Relaxed structures: FrLuS2

Films of FrLuS2 with (11-20) faces were cut to different thicknesses. Each has the bulk's composition, and bare surfaces. Indices refer to the conventional cell of the ordered crystal (R-3m). The in-plane lattice was held at the bulk's, and all atoms relaxed.

The (11-20) surface of FrLuS2 (R-3m), 4.0 Å film, relaxed in HSE06:
8
Lattice="8.4783 -0.0104 0 -1.9139 6.7251 0 0 0 14.9841" pbc="T T F"
Fr -0.957 3.363 6.016
S 2.278 1.324 6.397
S 4.286 5.391 6.397
Lu 4.239 -0.005 7.404
Lu 3.282 3.357 7.58
S 5.243 2.028 8.587
S 1.321 4.686 8.587
Fr 0 0 8.968

The (11-20) surface of FrLuS2 (R-3m), 4.0 Å film, relaxed in PBEsol:
8
Lattice="8.3699 -0.0001 0 -1.8813 6.6108 0 0 0 14.9841" pbc="T T F"
Fr -0.941 3.305 6.068
S 2.231 1.308 6.404
S 4.257 5.303 6.404
Lu 4.185 0 7.394
Lu 3.244 3.305 7.59
S 5.198 1.997 8.58
S 1.291 4.613 8.58
Fr 0 0 8.916

The (11-20) surface of FrLuS2 (R-3m), 4.0 Å film, relaxed in r2SCAN:
8
Lattice="8.5071 0.0086 0 -1.9053 6.6951 0 0 0 14.9841" pbc="T T F"
Fr -0.953 3.348 6.02
S 2.302 1.321 6.392
S 4.299 5.383 6.392
Lu 4.254 0.004 7.414
Lu 3.301 3.352 7.571
S 5.252 2.035 8.592
S 1.35 4.669 8.592
Fr 0 0 8.964

The (11-20) surface of FrLuS2 (R-3m), 4.0 Å film, relaxed in r2SCAN+SOC:
8
Lattice="8.5014 0.0094 0 -1.9034 6.6881 0 0 0 14.9841" pbc="T T F"
Fr -0.952 3.344 6.028
S 2.301 1.32 6.392
S 4.297 5.378 6.392
Lu 4.251 0.005 7.413
Lu 3.299 3.349 7.571
S 5.249 2.034 8.592
S 1.349 4.664 8.592
Fr 0 0 8.957

The (11-20) surface of FrLuS2 (R-3m), 6.0 Å film, relaxed in HSE06:
12
Lattice="8.4783 -0.0104 0 -1.9139 6.7251 0 0 0 16.9682" pbc="T T F"
Fr -0.957 3.363 5.867
S 2.381 1.679 6.437
S 4.184 5.036 6.437
Lu 4.239 -0.005 6.819
Fr 0 0 8.484
S 5.416 1.632 8.484
Lu 3.282 3.357 8.484
S 1.148 5.083 8.484
Lu 4.239 -0.005 10.15
S 2.381 1.679 10.531
S 4.184 5.036 10.531
Fr -0.957 3.363 11.101

The (11-20) surface of FrLuS2 (R-3m), 6.0 Å film, relaxed in PBEsol:
12
Lattice="8.3699 -0.0001 0 -1.8813 6.6108 0 0 0 16.9682" pbc="T T F"
Fr -0.941 3.305 5.963
S 2.334 1.669 6.472
S 4.155 4.942 6.472
Lu 4.185 0 6.835
Fr 0 0 8.484
S 5.359 1.611 8.484
Lu 3.244 3.305 8.484
S 1.129 5 8.484
Lu 4.185 0 10.133
S 2.334 1.669 10.496
S 4.155 4.942 10.496
Fr -0.941 3.305 11.005

The (11-20) surface of FrLuS2 (R-3m), 6.0 Å film, relaxed in r2SCAN:
12
Lattice="8.5071 0.0086 0 -1.9053 6.6951 0 0 0 16.9682" pbc="T T F"
Fr -0.953 3.348 5.891
S 2.397 1.682 6.445
S 4.205 5.022 6.445
Lu 4.254 0.004 6.827
Fr 0 0 8.484
S 5.428 1.638 8.484
Lu 3.301 3.352 8.484
S 1.173 5.066 8.484
Lu 4.254 0.004 10.142
S 2.397 1.682 10.523
S 4.205 5.022 10.523
Fr -0.953 3.348 11.077

The (11-20) surface of FrLuS2 (R-3m), 6.0 Å film, relaxed in r2SCAN+SOC:
12
Lattice="8.5014 0.0094 0 -1.9034 6.6881 0 0 0 16.9682" pbc="T T F"
Fr -0.952 3.344 5.899
S 2.395 1.68 6.447
S 4.203 5.018 6.447
Lu 4.251 0.005 6.828
Fr 0 0 8.484
S 5.425 1.637 8.484
Lu 3.299 3.349 8.484
S 1.173 5.061 8.484
Lu 4.251 0.005 10.14
S 2.395 1.68 10.521
S 4.203 5.018 10.521
Fr -0.952 3.344 11.069

The (11-20) surface of FrLuS2 (R-3m), 7.9 Å film, relaxed in HSE06:
16
Lattice="8.4783 -0.0104 0 -1.9139 6.7251 0 0 0 18.9523" pbc="T T F"
Fr -0.957 3.363 5.838
S 2.406 1.643 6.336
S 4.159 5.072 6.336
Lu 4.239 -0.005 7.027
Fr 0 0 8.242
Lu 3.282 3.357 8.152
S 5.353 1.643 8.592
S 1.212 5.072 8.592
S 2.169 1.709 10.36
S 4.396 5.005 10.36
Fr -0.957 3.363 10.71
Lu 4.239 -0.005 10.8
Lu 3.282 3.357 11.925
S 5.116 1.709 12.617
S 1.449 5.005 12.617
Fr 0 0 13.115

The (11-20) surface of FrLuS2 (R-3m), 7.9 Å film, relaxed in PBEsol:
16
Lattice="8.3699 -0.0001 0 -1.8813 6.6108 0 0 0 18.9523" pbc="T T F"
Fr -0.941 3.305 5.977
S 2.351 1.632 6.396
S 4.138 4.979 6.396
Lu 4.185 0 7.041
Lu 3.244 3.305 8.199
Fr 0 0 8.277
S 5.296 1.606 8.613
S 1.193 5.005 8.613
S 2.134 1.699 10.34
S 4.355 4.912 10.34
Fr -0.941 3.305 10.675
Lu 4.185 0 10.754
Lu 3.244 3.305 11.911
S 5.078 1.674 12.557
S 1.41 4.937 12.557
Fr 0 0 12.975

The (11-20) surface of FrLuS2 (R-3m), 7.9 Å film, relaxed in r2SCAN:
16
Lattice="8.5071 0.0086 0 -1.9053 6.6951 0 0 0 18.9523" pbc="T T F"
Fr -0.953 3.348 5.878
S 2.422 1.645 6.35
S 4.18 5.058 6.35
Lu 4.254 0.004 7.035
Lu 3.301 3.352 8.16
Fr 0 0 8.254
S 5.366 1.643 8.596
S 1.236 5.06 8.596
S 2.188 1.713 10.356
S 4.413 4.991 10.356
Fr -0.953 3.348 10.698
Lu 4.254 0.004 10.792
Lu 3.301 3.352 11.917
S 5.132 1.711 12.602
S 1.469 4.993 12.602
Fr 0 0 13.074

The (11-20) surface of FrLuS2 (R-3m), 7.9 Å film, relaxed in r2SCAN+SOC:
16
Lattice="8.5014 0.0094 0 -1.9034 6.6881 0 0 0 18.9523" pbc="T T F"
Fr -0.952 3.344 5.886
S 2.417 1.644 6.354
S 4.181 5.054 6.354
Lu 4.251 0.005 7.035
Lu 3.299 3.349 8.161
Fr 0 0 8.26
S 5.362 1.642 8.596
S 1.236 5.056 8.596
S 2.188 1.712 10.356
S 4.41 4.986 10.356
Fr -0.952 3.344 10.692
Lu 4.251 0.005 10.791
Lu 3.299 3.349 11.918
S 5.132 1.71 12.598
S 1.466 4.988 12.598
Fr 0 0 13.067

The (11-20) surface of FrLuS2 (R-3m), 9.9 Å film, relaxed in HSE06:
20
Lattice="8.4783 -0.0104 0 -1.9139 6.7251 0 0 0 20.9364" pbc="T T F"
Fr -0.957 3.363 5.774
S 2.367 1.667 6.384
S 4.198 5.048 6.384
Lu 4.239 -0.005 6.873
Fr 0 0 8.321
Lu 3.282 3.357 8.338
S 5.365 1.583 8.505
S 1.199 5.132 8.505
Lu 4.239 -0.005 10.468
S 2.278 1.85 10.468
Fr -0.957 3.363 10.468
S 4.287 4.865 10.468
S 5.365 1.583 12.432
S 1.199 5.132 12.432
Fr 0 0 12.616
Lu 3.282 3.357 12.599
Lu 4.239 -0.005 14.064
S 2.367 1.667 14.552
S 4.198 5.048 14.552
Fr -0.957 3.363 15.162

The (11-20) surface of FrLuS2 (R-3m), 9.9 Å film, relaxed in PBEsol:
20
Lattice="8.3699 -0.0001 0 -1.8813 6.6108 0 0 0 20.9364" pbc="T T F"
Fr -0.941 3.305 5.926
S 2.318 1.652 6.455
S 4.17 4.959 6.455
Lu 4.185 0 6.915
Fr 0 0 8.369
Lu 3.244 3.305 8.377
S 5.307 1.561 8.54
S 1.181 5.049 8.54
Lu 4.185 0 10.468
S 2.233 1.827 10.468
Fr -0.941 3.305 10.468
S 4.256 4.784 10.468
S 5.307 1.561 12.396
S 1.181 5.049 12.396
Fr 0 0 12.567
Lu 3.244 3.305 12.56
Lu 4.185 0 14.022
S 2.318 1.652 14.482
S 4.17 4.959 14.482
Fr -0.941 3.305 15.01

The (11-20) surface of FrLuS2 (R-3m), 9.9 Å film, relaxed in r2SCAN:
20
Lattice="8.5071 0.0086 0 -1.9053 6.6951 0 0 0 20.9364" pbc="T T F"
Fr -0.953 3.348 5.822
S 2.383 1.669 6.403
S 4.219 5.034 6.403
Lu 4.254 0.004 6.888
Fr 0 0 8.336
Lu 3.301 3.352 8.347
S 5.377 1.586 8.515
S 1.225 5.118 8.515
Lu 4.254 0.004 10.468
S 2.293 1.85 10.468
Fr -0.953 3.348 10.468
S 4.308 4.853 10.468
S 5.377 1.586 12.421
S 1.225 5.118 12.421
Fr 0 0 12.6
Lu 3.301 3.352 12.59
Lu 4.254 0.004 14.049
S 2.383 1.669 14.534
S 4.219 5.034 14.534
Fr -0.953 3.348 15.114

The (11-20) surface of FrLuS2 (R-3m), 9.9 Å film, relaxed in r2SCAN+SOC:
20
Lattice="8.5014 0.0094 0 -1.9034 6.6881 0 0 0 20.9364" pbc="T T F"
Fr -0.952 3.344 5.835
S 2.381 1.667 6.407
S 4.217 5.03 6.407
Lu 4.251 0.005 6.891
Fr 0 0 8.336
Lu 3.299 3.349 8.349
S 5.374 1.585 8.517
S 1.224 5.113 8.517
Lu 4.251 0.005 10.468
S 2.291 1.849 10.468
Fr -0.952 3.344 10.468
S 4.307 4.849 10.468
S 5.374 1.585 12.419
S 1.224 5.113 12.419
Fr 0 0 12.6
Lu 3.299 3.349 12.587
Lu 4.251 0.005 14.045
S 2.381 1.667 14.529
S 4.217 5.03 14.529
Fr -0.952 3.344 15.102
